Relaxed crystal structures

MgSb2 (Immm), relaxed in r2SCAN+rVV10:
{"group": "Immm", "cell": {"a": 5.345, "b": 5.959, "c": 9.741}, "sites": [["Mg", "4i", 0, 0, 0.3291], ["Sb", "2a", 0, 0, 0], ["Sb", "2d", 0.5, 0, 0.5], ["Sb", "4j", 0.5, 0, 0.1701]]}

Ba2Mg2RuO2 (I4/mmm), relaxed in r2SCAN+rVV10:
{"group": "I4/mmm", "cell": {"a": 3.763, "c": 18.917}, "sites": [["Ru", "2a", 0, 0, 0], ["Mg", "4e", 0, 0, 0.4323], ["O", "4e", 0, 0, 0.3258], ["Ba", "4e", 0, 0, 0.1748]]}

Ca2Mg2RuO2 (I4/mmm), relaxed in r2SCAN+rVV10:
{"group": "I4/mmm", "cell": {"a": 3.361, "c": 18.507}, "sites": [["Ru", "2a", 0, 0, 0], ["Mg", "4e", 0, 0, 0.4278], ["O", "4e", 0, 0, 0.3131], ["Ca", "4e", 0, 0, 0.1848]]}

Ca4Mg2RuO4 (I4/mmm), relaxed in r2SCAN+rVV10:
{"group": "I4/mmm", "cell": {"a": 3.367, "c": 28.093}, "sites": [["Ru", "2a", 0, 0, 0], ["Mg", "4e", 0, 0, 0.4524], ["O", "4e", 0, 0, 0.377], ["Ca", "4e", 0, 0, 0.1219], ["O", "4e", 0, 0, 0.2072], ["Ca", "4e", 0, 0, 0.2926]]}

Ca4Mg2OsO4 (I4/mmm), relaxed in r2SCAN+rVV10:
{"group": "I4/mmm", "cell": {"a": 3.364, "c": 28.062}, "sites": [["Os", "2a", 0, 0, 0], ["Mg", "4e", 0, 0, 0.4521], ["O", "4e", 0, 0, 0.3771], ["Ca", "4e", 0, 0, 0.1217], ["O", "4e", 0, 0, 0.2071], ["Ca", "4e", 0, 0, 0.2926]]}

Sr4Mg2RuO4 (I4/mmm), relaxed in r2SCAN+rVV10:
{"group": "I4/mmm", "cell": {"a": 3.586, "c": 28.951}, "sites": [["Ru", "2a", 0, 0, 0], ["Mg", "4e", 0, 0, 0.455], ["O", "4e", 0, 0, 0.3832], ["Sr", "4e", 0, 0, 0.1156], ["O", "4e", 0, 0, 0.2052], ["Sr", "4e", 0, 0, 0.2947]]}

Sr4Mg3NiO4 (P-4m2), relaxed in r2SCAN+rVV10:
{"group": "P-4m2", "cell": {"a": 3.695, "c": 15.632}, "sites": [["Ni", "1a", 0, 0, 0], ["Mg", "1b", 0.5, 0.5, 0], ["Mg", "2g", 0, 0.5, 0.1282], ["O", "2g", 0, 0.5, 0.258], ["Sr", "2g", 0, 0.5, 0.7443], ["O", "2g", 0, 0.5, 0.5825], ["Sr", "2g", 0, 0.5, 0.4189]]}

Ca4Mg5Rh2O4 (I4/mmm), relaxed in r2SCAN+rVV10:
{"group": "I4/mmm", "cell": {"a": 3.317, "c": 42.456}, "sites": [["Mg", "2a", 0, 0, 0], ["Rh", "4e", 0, 0, 0.4645], ["Mg", "4e", 0, 0, 0.0665], ["Mg", "4e", 0, 0, 0.3888], ["O", "4e", 0, 0, 0.3353], ["Ca", "4e", 0, 0, 0.1648], ["O", "4e", 0, 0, 0.2216], ["Ca", "4e", 0, 0, 0.2784]]}

Ca3Mg2RuO3 (P4/mmm), relaxed in r2SCAN+rVV10:
{"group": "P4/mmm", "cell": {"a": 3.366, "c": 11.648}, "sites": [["Ru", "1a", 0, 0, 0], ["Mg", "2h", 0.5, 0.5, 0.1148], ["O", "2h", 0.5, 0.5, 0.2964], ["Ca", "2g", 0, 0, 0.2938], ["O", "1b", 0, 0, 0.5], ["Ca", "1d", 0.5, 0.5, 0.5]]}

Ca3Mg2RuO3 (P4/nmm), relaxed in r2SCAN+rVV10:
{"group": "P4/nmm", "origin": 2, "cell": {"a": 3.368, "c": 23.146}, "sites": [["Mg", "2c", 0.25, 0.25, 0.0364], ["Ru", "2c", 0.25, 0.25, 0.9059], ["Mg", "2c", 0.25, 0.25, 0.1516], ["O", "2c", 0.25, 0.25, 0.2425], ["Ca", "2c", 0.25, 0.25, 0.759], ["O", "2c", 0.25, 0.25, 0.6554], ["Ca", "2c", 0.25, 0.25, 0.3449], ["O", "2c", 0.25, 0.25, 0.4483], ["Ca", "2c", 0.25, 0.25, 0.5517]]}

Ca3Mg2RuO3 (P4/nmm), relaxed in r2SCAN+rVV10:
{"group": "P4/nmm", "origin": 2, "cell": {"a": 3.43, "c": 24.123}, "sites": [["Ru", "2a", 0.75, 0.25, 0], ["Mg", "2c", 0.25, 0.25, 0.0918], ["Mg", "2c", 0.25, 0.25, 0.8326], ["O", "2c", 0.25, 0.25, 0.745], ["Ca", "2c", 0.25, 0.25, 0.2543], ["O", "2c", 0.25, 0.25, 0.3522], ["Ca", "2c", 0.25, 0.25, 0.6475], ["O", "2c", 0.25, 0.25, 0.5491], ["Ca", "2c", 0.25, 0.25, 0.4508]]}

Sr3Mg2RuO3 (P4/nmm), relaxed in r2SCAN:
{"group": "P4/nmm", "origin": 2, "cell": {"a": 3.582, "c": 23.854}, "sites": [["Mg", "2c", 0.25, 0.25, 0.0312], ["Ru", "2c", 0.25, 0.25, 0.9135], ["Mg", "2c", 0.25, 0.25, 0.1406], ["O", "2c", 0.25, 0.25, 0.2279], ["Sr", "2c", 0.25, 0.25, 0.7736], ["O", "2c", 0.25, 0.25, 0.664], ["Sr", "2c", 0.25, 0.25, 0.3361], ["O", "2c", 0.25, 0.25, 0.4454], ["Sr", "2c", 0.25, 0.25, 0.5546]]}

Sr3Mg2RuO3 (P4/nmm), relaxed in r2SCAN+rVV10:
{"group": "P4/nmm", "origin": 2, "cell": {"a": 3.571, "c": 23.758}, "sites": [["Mg", "2c", 0.25, 0.25, 0.0312], ["Ru", "2c", 0.25, 0.25, 0.9133], ["Mg", "2c", 0.25, 0.25, 0.1408], ["O", "2c", 0.25, 0.25, 0.2282], ["Sr", "2c", 0.25, 0.25, 0.7734], ["O", "2c", 0.25, 0.25, 0.6639], ["Sr", "2c", 0.25, 0.25, 0.3363], ["O", "2c", 0.25, 0.25, 0.4455], ["Sr", "2c", 0.25, 0.25, 0.5546]]}
